Relaxed point defects in N7Mg3Li15 (P3m1)

Each is one defect in a periodic cell, named by the atoms that it adds and removes. Nearby atoms may have rearranged, and its site needn't be the most stable one. Unless it was free, the lattice is the bulk crystal's, which may come from another functional.

Mg in place of one N atom (Li105Mg22N48, charge -1, atomic moments summing to 0.9 μB), loosely relaxed in r2SCAN:
175
Lattice="-7.0546 -6.1095 0 -8.8182 3.0547 0 0 0 -21.1854" pbc="T T T"
N -7.056 -6.106 -21.182
N -5.292 -3.053 -21.182
Mg -10.583 -4.067 -20.659
Mg -7.065 -4.065 -20.65
Mg -12.339 -1.012 -20.657
Mg -8.816 -1.009 -20.658
Mg -5.289 -1.013 -20.665
Mg -1.767 -1.013 -20.657
Mg -7.057 2.035 -20.651
Mg -8.825 -3.053 -18.957
Mg -5.301 -3.06 -18.962
Mg -12.349 -3.047 -18.968
Mg -10.579 -0.006 -18.96
Mg -7.06 -0.008 -18.959
Mg -3.529 -0.002 -18.961
Mg -8.819 3.045 -18.961
N -10.59 -4.076 -18.466
N -7.065 -4.077 -18.468
N -12.35 -1.012 -18.475
N -8.824 -1.02 -18.471
N -5.292 -1.019 -18.477
N -1.767 -1.021 -18.469
N -7.052 2.031 -18.466
Li -8.815 -5.086 -17.514
Li -14.134 -2.041 -17.517
Li -10.592 -2.043 -17.505
Li -7.051 -2.036 -17.513
Li -3.524 -2.039 -17.526
Li -8.819 1.004 -17.505
Li -5.296 1.046 -17.511
Li -10.557 -4.098 -16.388
Li -7.097 -4.058 -16.384
Li -12.365 -1.026 -16.411
Li -8.805 -1.046 -16.401
Li -5.268 -0.956 -16.424
Li -1.768 -1.008 -16.408
Li -7.08 2.015 -16.394
N -14.112 -2.025 -15.551
N -8.825 -5.072 -15.503
N -10.594 -2.032 -15.515
N -7.1 -2.038 -15.526
N -3.509 -2.024 -15.547
N -8.808 1.01 -15.494
N -5.293 0.99 -15.501
Mg -5.301 -2.989 -14.972
Mg -7.059 -6.094 -14.907
Mg -12.348 -3.07 -14.942
Mg -8.856 -3.034 -14.855
Mg -10.597 -0.003 -14.946
Mg -7.058 -0.042 -14.88
Mg -3.493 -0.025 -14.873
Li -14.042 -1.844 -13.622
Li -8.762 -5.079 -13.499
Li -3.551 -2.173 -13.52
Li -7.002 -2.135 -13.512
Li -10.769 -1.97 -13.505
Li -8.974 1.025 -13.501
Li -5.156 1.008 -13.515
Li -7.048 1.946 -13.11
N -5.299 -2.965 -12.793
N -12.373 -3.113 -12.743
Li -8.826 -0.984 -12.722
N -8.829 2.974 -12.71
Li -10.59 -4.006 -12.595
Li -5.293 -0.997 -12.603
Li -1.784 -1.01 -12.585
N -10.632 -0.015 -12.608
N -7.068 -0.007 -12.581
N -3.507 0.04 -12.591
N -8.818 -3.031 -12.54
Li -6.968 -4.144 -12.379
Li -12.481 -1.057 -12.283
Li -14.13 -2.631 -11.76
Li -8.962 -5.019 -11.42
Li -7.293 -2.026 -11.445
Li -3.464 -1.991 -11.389
Li -10.439 -1.808 -11.4
Li -5.518 1.121 -11.445
Li -8.428 1.173 -11.435
Li -5.403 -2.982 -10.791
Li -12.08 -3.046 -10.595
Li -10.368 0.293 -10.572
Li -0.233 -0.006 -10.521
Li -3.63 0.056 -10.493
Li -8.97 -3.073 -10.429
Li -6.961 -0.165 -10.446
N -8.926 -5.042 -9.381
N -10.489 -2.095 -9.358
Mg -14.063 -1.985 -9.447
N -7.078 -1.933 -9.379
Li -5.23 -1.112 -9.401
Li -12.007 -0.808 -9.426
N -5.26 0.875 -9.362
N -8.888 1.03 -9.357
Li -10.646 -4.128 -9.316
Li -7.322 -3.888 -9.327
N -3.417 -1.916 -9.347
Li -8.825 -0.981 -9.337
Li -1.793 -0.895 -9.325
Li -7.034 1.743 -9.307
Li -3.576 -0.029 -8.304
Li -10.505 0.189 -8.285
Li -8.988 -3.024 -8.235
Li -6.927 -0.149 -8.239
Li -12.191 -3.04 -8.103
Li -5.258 -2.911 -8.106
Li -8.877 2.973 -8.094
Li -8.907 -5.063 -7.3
Li -7.169 -2.082 -7.263
Li -3.427 -1.988 -7.254
Li -10.549 -1.851 -7.262
Li -8.714 0.914 -7.257
Li -5.275 0.981 -7.269
Li -14.082 -2.027 -6.921
Li -7.052 -4.088 -6.247
Li -10.572 -4.035 -6.171
N -8.812 -3.036 -6.204
Li -12.354 -0.989 -6.222
Li -5.293 -1.011 -6.169
Li -1.729 -1.005 -6.152
N -10.56 0.021 -6.213
N -7.053 0 -6.212
N -3.52 0.018 -6.216
Li -7.022 2.048 -6.215
N -12.302 -3.057 -6.065
N -5.295 -3.002 -6.061
Li -8.804 -1.012 -6.081
N -8.82 3.043 -6.054
Li -8.777 -5.079 -5.11
Li -10.64 -2.057 -5.086
Li -6.99 -2.085 -5.099
Li -3.565 -2.04 -5.09
Li -8.788 1.088 -5.092
Li -5.261 1.056 -5.093
Li -14.144 -2.039 -4.903
Li -8.818 -3.035 -4.153
Li -10.567 0.031 -4.163
Li -7.035 -0.016 -4.161
Li -3.498 0.008 -4.158
Li -12.319 -3.079 -4.078
Li -5.276 -3.004 -4.071
Li -0.072 -0.021 -4.065
N -8.818 -5.091 -3.05
N -7.054 -2.031 -3.051
Li -10.575 -4.071 -3.032
Li -7.061 -4.066 -3.032
N -14.106 -2.034 -2.952
N -10.571 -2.032 -3.046
N -3.522 -2.036 -3.049
Li -12.334 -1.017 -3.036
Li -8.815 -1.013 -3.045
Li -5.286 -1.01 -3.024
Li -1.773 -1.024 -2.997
N -8.82 1.018 -3.047
N -5.287 1.019 -3.047
Li -7.06 2.027 -3.035
Li -5.287 -3.092 -1.967
Li -15.834 -3.03 -1.965
Li -12.376 -3.037 -1.97
Li -8.821 -3.042 -2.005
Li -10.575 -0.017 -2.008
Li -7.062 0 -2.007
Li -3.538 0.015 -2.007
Li -8.825 -5.084 -0.96
Li -10.578 -2.04 -0.954
Li -7.051 -2.03 -0.958
Li -3.519 -2.029 -0.963
Li -8.826 1.018 -0.958
Li -5.295 1.015 -0.956
Li -14.105 -2.035 -0.901
N -12.347 -3.053 0.002
N -8.821 -3.046 -0.011
N -10.581 0.005 -0.013
N -7.053 0.005 -0.013
N -3.525 0.006 -0.013

Mg in place of one N atom (Li105Mg22N48, charge -3), loosely relaxed in r2SCAN:
175
Lattice="-7.0546 -6.1095 0 -8.8182 3.0547 0 0 0 -21.1854" pbc="T T T"
Mg -10.567 -4.04 -20.69
Mg -7.033 -4.033 -20.693
Mg -12.308 -0.978 -20.699
Mg -8.785 -0.991 -20.706
Mg -5.259 -0.988 -20.693
Mg -1.739 -0.992 -20.693
Mg -7.029 2.066 -20.689
Mg -7.028 -6.072 -18.993
Mg -12.32 -3.024 -18.992
Mg -8.791 -3.028 -18.998
Mg -5.251 -3.018 -19.001
Mg -10.545 0.031 -19.002
Mg -7.018 0.031 -18.998
Mg -3.502 0.025 -18.996
N -10.556 -4.043 -18.525
N -7.02 -4.033 -18.528
N -12.309 -0.983 -18.535
N -8.784 -0.988 -18.545
N -5.261 -0.986 -18.523
N -1.734 -0.987 -18.523
N -7.026 2.067 -18.521
Li -8.8 -5.05 -17.554
Li -14.073 -1.979 -17.556
Li -10.549 -2.004 -17.555
Li -7.005 -1.988 -17.578
Li -3.479 -2.015 -17.558
Li -8.776 1.063 -17.568
Li -5.238 1.066 -17.549
Li -8.756 -0.962 -16.468
Li -10.536 -4.044 -16.408
Li -7.047 -4 -16.448
Li -12.292 -0.986 -16.423
Li -5.219 -0.964 -16.443
Li -1.73 -0.991 -16.441
Li -7.001 2.086 -16.439
N -8.791 -5.005 -15.598
N -14.032 -1.971 -15.613
N -10.547 -1.975 -15.612
N -7.013 -1.973 -15.628
N -3.455 -1.993 -15.593
N -8.753 1.037 -15.614
N -5.211 1.053 -15.581
Mg -6.998 -6.042 -14.986
Mg -5.28 -3.002 -14.987
Mg -8.786 -2.949 -14.96
Mg -10.509 0.036 -14.963
Mg -6.97 0.059 -14.976
Mg -12.292 -3.009 -14.94
Mg -3.439 0.023 -14.91
Li -3.522 -2.236 -13.62
Li -10.59 -1.974 -13.564
Li -7.012 -1.916 -13.602
Li -8.661 1.007 -13.556
Li -5.162 1.082 -13.573
Li -8.795 -4.876 -13.517
Li -13.923 -1.873 -13.481
N -8.796 -2.853 -12.792
N -5.18 -2.882 -12.813
Li -1.933 -1.117 -12.766
Li -5.22 -0.972 -12.768
N -6.953 -0.009 -12.769
N -12.155 -3.038 -12.742
Li -8.799 -0.932 -12.72
N -10.615 -0.037 -12.669
Li -10.472 -4.005 -12.604
N -3.517 0.069 -12.635
Li -6.939 -3.682 -12.523
Li -6.728 1.985 -12.536
Li -12.339 -1.043 -12.407
Mg -7.001 -6.014 -12.054
Li -10.415 -2.016 -11.464
Li -3.495 -1.885 -11.488
Li -7.1 -1.648 -11.362
Li -5.019 0.822 -11.414
Li -9.256 0.813 -11.194
Li -2.137 0.637 -11.082
Li -8.551 -3.274 -10.807
Li -5.34 -2.956 -10.726
Li -14.124 -2.195 -10.676
Li -7.118 0.504 -10.707
Li -12.158 -3.183 -10.635
Li -10.928 -0.148 -10.302
Li -3.727 -0.227 -9.994
Li -9.108 2.671 -9.775
Li -7.125 -4.285 -9.508
Li -8.92 -1.207 -9.468
N -7.186 -2.209 -9.37
N -3.75 -2.21 -9.439
N -10.753 -2.119 -9.378
N -5.362 0.876 -9.36
Li -10.624 -4.131 -9.322
Li -5.503 -1.145 -9.298
Li -7.112 2.004 -9.267
Li -1.973 -1.233 -9.165
Li -12.516 -1.13 -9.206
N -8.981 0.74 -9.187
N -9.031 -5.291 -9.052
N -14.206 -2.162 -8.847
Li -8.799 -3.201 -8.403
Li -5.52 -3.246 -8.37
Li -7.275 -0.155 -8.435
Li -12.465 -3.089 -8.26
Li -10.466 -0.203 -8.151
Li -3.571 0.128 -7.975
Li -6.959 -5.895 -7.847
Li -3.709 -2.224 -7.427
Li -5.563 0.944 -7.364
Li -10.619 -2.251 -7.325
Li -7.14 -2.129 -7.321
Li -8.8 0.973 -7.264
Li -8.876 -5.015 -7.133
Li -13.935 -1.944 -7.008
Li -1.799 -1.038 -6.277
N -8.826 -3.059 -6.197
N -5.286 -3.045 -6.157
Li -8.834 -1.025 -6.243
Li -5.309 -1.027 -6.223
N -7.071 0.006 -6.206
Li -10.621 -4.108 -6.133
Li -7.055 -4.072 -6.11
N -12.328 -3.05 -6.122
Li -12.283 -1.005 -6.095
N -10.577 -0.003 -6.134
Li -7.083 2.064 -6.143
N -3.543 0.003 -6.038
N -0.031 0.005 -5.951
Li -3.511 -1.96 -5.177
Li -10.545 -2.025 -5.131
Li -7.056 -1.997 -5.139
Li -5.263 0.997 -5.148
Li -8.885 1.052 -5.096
Li -8.818 -5.224 -5.015
Li -14.169 -2.065 -4.952
Li -8.804 -3.086 -4.193
Li -5.256 -2.97 -4.172
Li -10.631 0.017 -4.152
Li -7.054 0.036 -4.193
Li -12.295 -3.083 -4.149
Li -3.588 -0.027 -4.088
Li -8.844 2.998 -4.027
Li -10.569 -4.07 -3.055
Li -7.039 -4.064 -3.072
N -10.577 -2.036 -3.06
N -7.054 -2.029 -3.074
N -3.535 -2.033 -3.057
Li -12.345 -1.019 -3.066
Li -8.818 -1.02 -3.114
N -8.81 -5.089 -2.993
N -14.102 -2.036 -2.974
Li -5.308 -1.007 -3.032
Li -1.776 -1.022 -3.024
N -8.817 1.02 -3.028
N -5.287 1.024 -3.049
Li -7.041 2.042 -3.038
Li -7.034 -6.06 -1.964
Li -5.269 -3.075 -2.03
Li -12.346 -3.024 -2.017
Li -8.8 -3.043 -2.042
Li -10.54 -0.007 -2.026
Li -7.08 0.015 -2.041
Li -3.503 0.039 -1.992
Li -8.803 -5.054 -0.961
Li -10.557 -2.03 -0.993
Li -7.032 -2.02 -1.007
Li -3.509 -2.025 -1
Li -8.803 1.039 -0.98
Li -5.295 1.038 -0.994
Li -14.081 -2.012 -0.948
N -7.029 -6.076 -0.012
N -12.323 -3.02 -0.036
N -8.797 -3.026 -0.049
N -5.265 -3.024 -0.043
N -10.548 0.03 -0.048
N -7.023 0.03 -0.05
N -3.499 0.032 -0.031

Mg in place of one N atom (Li105Mg22N48, charge +2, atomic moments summing to 0.4 μB), loosely relaxed in r2SCAN:
175
Lattice="-7.0546 -6.1095 0 -8.8182 3.0547 0 0 0 -21.1854" pbc="T T T"
Mg -10.579 -4.064 -20.658
Mg -7.057 -4.065 -20.654
Mg -12.34 -1.012 -20.656
Mg -8.823 -1.01 -20.665
Mg -5.289 -1.008 -20.667
Mg -1.765 -1.006 -20.662
Mg -7.053 2.039 -20.656
Mg -8.826 -3.053 -18.973
Mg -5.295 -3.056 -18.974
Mg -12.342 -3.048 -18.98
Mg -10.579 -0.002 -18.969
Mg -7.054 -0.001 -18.969
Mg -3.527 0.002 -18.971
Mg -0.004 0.001 -18.974
N -10.586 -4.072 -18.462
N -7.063 -4.069 -18.468
N -12.345 -1.012 -18.469
N -8.817 -1.017 -18.468
N -5.29 -1.016 -18.47
N -1.766 -1.019 -18.466
N -7.054 2.037 -18.47
Li -14.112 -2.032 -17.561
Li -8.82 -5.089 -17.541
Li -10.575 -2.031 -17.537
Li -7.054 -2.032 -17.537
Li -3.532 -2.033 -17.54
Li -8.818 1.019 -17.538
Li -5.292 1.033 -17.544
Li -12.347 -1.025 -16.451
Li -10.571 -4.073 -16.436
Li -7.058 -4.075 -16.446
Li -8.808 -1.012 -16.435
Li -5.295 -0.98 -16.447
Li -1.771 -1.022 -16.442
Li -7.059 2.04 -16.448
N -14.108 -2.027 -15.561
N -8.819 -5.08 -15.506
N -10.578 -2.032 -15.506
N -7.06 -2.022 -15.509
N -3.519 -2.023 -15.513
N -8.819 1.019 -15.502
N -5.29 1.018 -15.505
Mg -7.058 -6.104 -14.98
Mg -12.343 -3.054 -14.981
Mg -8.817 -3.043 -14.962
Mg -5.288 -3.028 -15.01
Mg -10.588 0.001 -14.972
Mg -3.52 0.005 -14.968
Mg -7.056 0.008 -14.948
Li -14.11 -1.973 -13.678
Li -10.62 -2.05 -13.552
Li -7.013 -2.064 -13.555
Li -3.54 -2.039 -13.554
Li -5.243 1.017 -13.551
Li -8.858 1.051 -13.553
Li -8.814 -5.087 -13.548
Li -8.817 -1.007 -12.702
Li -7.025 2.032 -12.715
Li -7.066 -4.093 -12.596
Li -10.59 -4.048 -12.629
N -5.31 -3.058 -12.635
N -12.344 -3.038 -12.621
Li -12.362 -0.991 -12.6
Li -5.293 -1.028 -12.638
Li -1.754 -0.999 -12.64
N -8.805 3.043 -12.619
N -8.826 -3.047 -12.531
N -10.586 0.016 -12.543
N -7.05 -0.003 -12.539
N -3.53 0.011 -12.546
Li -14.109 -2.101 -11.779
Li -8.88 -5.019 -11.458
Li -7.177 -2.119 -11.493
Li -3.429 -2.013 -11.464
Li -10.603 -1.875 -11.484
Li -8.641 1.018 -11.495
Li -5.352 0.967 -11.474
Li -12.114 -3.183 -10.594
Li -5.285 -2.803 -10.623
Li -0.233 -0.11 -10.581
Li -8.993 -2.97 -10.53
Li -7.021 -0.186 -10.541
Li -3.553 0.013 -10.512
Li -10.407 0.15 -10.549
N -8.823 -5.143 -9.382
Li -10.52 -4.137 -9.364
Li -7.384 -3.865 -9.35
N -10.544 -2.083 -9.381
N -7.033 -1.972 -9.381
N -3.563 -1.992 -9.383
Li -8.811 -0.989 -9.364
Li -1.858 -1.011 -9.37
Li -5.261 -0.937 -9.375
Li -11.987 -0.815 -9.366
N -8.895 1.043 -9.383
N -5.227 1.048 -9.383
Mg -14.093 -2.014 -9.286
Li -7.06 1.655 -9.34
Li -8.99 -2.952 -8.205
Li -7.029 -0.199 -8.191
Li -3.544 0.004 -8.241
Li -10.417 0.132 -8.204
Li -12.092 -3.198 -8.134
Li -5.28 -2.758 -8.119
Li -0.253 -0.132 -8.141
Li -8.887 -5.021 -7.231
Li -7.155 -2.114 -7.171
Li -3.426 -2.003 -7.224
Li -10.601 -1.901 -7.183
Li -5.319 0.944 -7.213
Li -8.693 0.995 -7.174
Li -14.112 -2.061 -6.84
Li -7.078 -4.095 -6.156
N -8.833 -3.047 -6.237
Li -12.36 -0.982 -6.161
N -10.58 0.022 -6.235
N -7.05 -0.011 -6.234
N -3.53 0.008 -6.235
Li -10.591 -4.051 -6.124
N -12.33 -3.037 -6.15
N -5.316 -3.049 -6.137
Li -8.821 -1.009 -6.07
Li -5.293 -1.03 -6.114
Li -1.746 -1.001 -6.115
Li -7.018 2.029 -6.111
N -8.811 3.036 -6.148
Li -8.821 -5.092 -5.061
Li -3.532 -2.033 -5.065
Li -5.253 1.018 -5.053
Li -7.024 -2.066 -5.044
Li -10.632 -2.046 -5.046
Li -8.819 1.056 -5.04
Li -14.116 -1.993 -4.866
Li -12.328 -3.084 -4.064
Li -8.835 -3.05 -4.116
Li -5.276 -2.982 -4.05
Li -10.587 0.015 -4.11
Li -7.037 -0.005 -4.115
Li -3.514 -0.011 -4.101
Li -0.043 -0.011 -4.064
N -8.817 -5.091 -3.078
N -10.575 -2.034 -3.074
N -7.051 -2.029 -3.072
N -3.526 -2.032 -3.081
N -8.819 1.016 -3.07
N -5.287 1.022 -3.076
Li -10.58 -4.073 -2.991
Li -7.063 -4.063 -2.998
N -14.108 -2.035 -2.974
Li -12.338 -1.015 -2.991
Li -8.817 -1.017 -3.023
Li -5.29 -1.006 -2.971
Li -1.764 -1.022 -2.976
Li -7.06 2.027 -2.992
Li -5.296 -3.094 -1.951
Li -15.838 -3.028 -1.956
Li -12.375 -3.036 -1.957
Li -8.819 -3.036 -1.983
Li -10.565 -0.01 -1.98
Li -7.077 -0.004 -1.981
Li -3.526 0.013 -1.979
Li -8.815 -5.083 -0.94
Li -14.105 -2.037 -0.889
Li -10.582 -2.039 -0.934
Li -7.05 -2.031 -0.935
Li -3.523 -2.031 -0.946
Li -8.823 1.027 -0.934
Li -5.297 1.018 -0.942
N -7.053 -6.105 -0.005
N -12.342 -3.052 -0.007
N -8.815 -3.047 -0.02
N -5.288 -3.047 -0.003
N -10.583 0.011 -0.018
N -7.055 0.005 -0.017
N -3.526 0.009 -0.019

Mg in place of one N atom (Li105Mg22N48, charge -2, atomic moments summing to 1.2 μB), loosely relaxed in r2SCAN:
175
Lattice="-7.0546 -6.1095 0 -8.8182 3.0547 0 0 0 -21.1854" pbc="T T T"
N -15.869 -3.053 -21.172
N -5.288 -3.053 -21.173
N -12.345 -3.049 -21.175
Mg -10.584 -4.072 -20.662
Mg -7.06 -4.069 -20.661
Mg -12.334 -1.008 -20.66
Mg -8.815 -1.02 -20.668
Mg -5.285 -1.019 -20.668
Mg -1.761 -1.017 -20.665
Mg -7.053 2.027 -20.66
Mg -5.291 -3.052 -18.956
Mg -12.341 -3.044 -18.957
Mg -10.573 0.003 -18.958
Mg -7.049 0.003 -18.957
Mg -3.526 0.007 -18.953
Mg -8.817 3.055 -18.953
Mg -8.822 -3.047 -18.95
N -10.581 -4.07 -18.469
N -7.06 -4.067 -18.476
N -12.341 -1.008 -18.481
N -8.812 -1.014 -18.48
N -5.291 -1.015 -18.481
N -1.763 -1.018 -18.477
N -7.051 2.037 -18.471
Li -8.808 -5.088 -17.504
Li -14.125 -2.035 -17.517
Li -10.582 -2.035 -17.503
Li -7.051 -2.029 -17.504
Li -3.525 -2.036 -17.523
Li -8.812 1.008 -17.501
Li -5.284 1.047 -17.508
Li -10.552 -4.083 -16.381
Li -7.083 -4.058 -16.382
Li -12.357 -1.027 -16.41
Li -8.809 -1.037 -16.391
Li -5.268 -0.962 -16.417
Li -1.77 -1.027 -16.405
Li -7.061 2.021 -16.39
N -14.108 -2.023 -15.557
N -8.817 -5.071 -15.51
N -10.589 -2.034 -15.518
N -7.086 -2.037 -15.526
N -3.505 -2.023 -15.55
N -8.808 1.005 -15.506
N -5.287 0.995 -15.507
Mg -5.289 -2.986 -14.975
Mg -7.058 -6.103 -14.921
Mg -12.344 -3.066 -14.933
Mg -8.842 -3.034 -14.856
Mg -10.598 -0.01 -14.93
Mg -7.053 -0.036 -14.883
Mg -3.487 -0.017 -14.883
Li -14.089 -1.855 -13.627
Li -8.754 -5.082 -13.5
Li -6.993 -2.112 -13.499
Li -3.553 -2.111 -13.512
Li -10.71 -2.001 -13.5
Li -8.945 1.021 -13.505
Li -5.165 0.988 -13.503
Li -7.04 1.963 -13.089
N -5.29 -2.968 -12.8
N -12.365 -3.104 -12.738
Li -8.808 -0.976 -12.684
N -8.806 2.982 -12.727
Li -10.598 -4.025 -12.585
N -8.83 -3.025 -12.563
Li -5.294 -0.994 -12.565
Li -1.759 -1.009 -12.584
N -10.614 -0.012 -12.625
N -7.055 0.011 -12.608
N -3.488 0.021 -12.624
Li -6.983 -4.142 -12.378
Li -12.457 -1.046 -12.362
Li -14.128 -2.603 -11.747
Li -8.979 -5.026 -11.409
Li -7.31 -2.089 -11.397
Li -3.449 -1.991 -11.372
Li -10.46 -1.798 -11.4
Li -8.421 1.194 -11.419
Li -5.578 1.159 -11.409
Li -5.366 -3.017 -10.816
Li -12.091 -3.007 -10.6
Li -10.361 0.29 -10.582
Li -6.975 -0.186 -10.45
Li -0.26 -0.011 -10.52
Li -3.664 0.059 -10.498
Li -9.009 -3.082 -10.423
N -8.983 -5.045 -9.404
N -10.534 -2.095 -9.367
Mg -14.106 -1.991 -9.415
N -7.149 -1.935 -9.379
Li -5.273 -1.139 -9.394
Li -12.029 -0.813 -9.421
N -5.304 0.856 -9.366
N -8.929 1.043 -9.362
Li -10.685 -4.13 -9.317
Li -7.345 -3.894 -9.337
N -3.46 -1.933 -9.333
Li -8.859 -0.973 -9.337
Li -1.825 -0.897 -9.327
Li -7.061 1.735 -9.298
Li -3.607 -0.039 -8.317
Li -10.521 0.2 -8.281
Li -8.992 -3.008 -8.242
Li -6.942 -0.159 -8.228
Li -12.203 -3.041 -8.091
Li -5.203 -2.929 -8.069
Li -8.883 2.965 -8.053
Li -8.939 -5.057 -7.348
Li -7.167 -2.123 -7.307
Li -10.567 -1.85 -7.273
Li -8.723 0.918 -7.266
Li -5.3 0.978 -7.283
Li -3.409 -1.964 -7.239
Li -14.063 -2.039 -6.905
Li -7.044 -4.1 -6.286
Li -10.568 -4.041 -6.175
N -8.804 -3.036 -6.193
Li -12.336 -0.982 -6.186
Li -5.288 -1.015 -6.176
N -10.535 0.024 -6.21
N -7.03 -0.002 -6.193
N -3.503 0.012 -6.207
Li -7.015 2.045 -6.218
N -12.28 -3.05 -6.063
Li -8.786 -1.017 -6.108
Li -1.713 -0.997 -6.148
N -5.264 -3.009 -6.041
N -8.793 3.035 -6.024
Li -8.753 -5.07 -5.134
Li -10.613 -2.065 -5.092
Li -6.987 -2.095 -5.119
Li -3.572 -2.027 -5.077
Li -8.77 1.084 -5.093
Li -5.266 1.053 -5.099
Li -14.172 -2.033 -4.892
Li -8.8 -3.045 -4.162
Li -10.555 0.029 -4.177
Li -7.027 -0.03 -4.169
Li -3.476 0.03 -4.17
Li -12.316 -3.069 -4.095
Li -5.277 -3.003 -4.071
Li -0.083 -0.03 -4.06
Li -8.814 -1.014 -3.056
Li -7.058 2.028 -3.056
N -8.822 -5.09 -3.045
Li -10.577 -4.064 -3.038
Li -7.057 -4.069 -3.03
N -10.574 -2.03 -3.033
N -7.052 -2.033 -3.042
N -3.524 -2.034 -3.029
Li -12.333 -1.015 -3.044
Li -5.281 -1.006 -3.035
Li -1.776 -1.027 -2.999
N -8.823 1.018 -3.031
N -5.289 1.023 -3.034
N -14.107 -2.034 -2.935
Li -5.279 -3.083 -1.967
Li -15.823 -3.038 -1.961
Li -12.38 -3.039 -1.976
Li -8.821 -3.038 -2.008
Li -10.571 -0.019 -2.014
Li -7.061 0.005 -2.012
Li -3.539 0.014 -2.012
Li -8.822 -5.089 -0.971
Li -10.582 -2.042 -0.961
Li -7.049 -2.034 -0.969
Li -3.512 -2.03 -0.966
Li -8.824 1.013 -0.962
Li -5.297 1.018 -0.962
Li -14.102 -2.03 -0.905
N -8.82 -3.053 -0.005
N -10.573 0.002 -0.007
N -7.052 -0.007 -0.008
N -3.524 0.003 -0.009
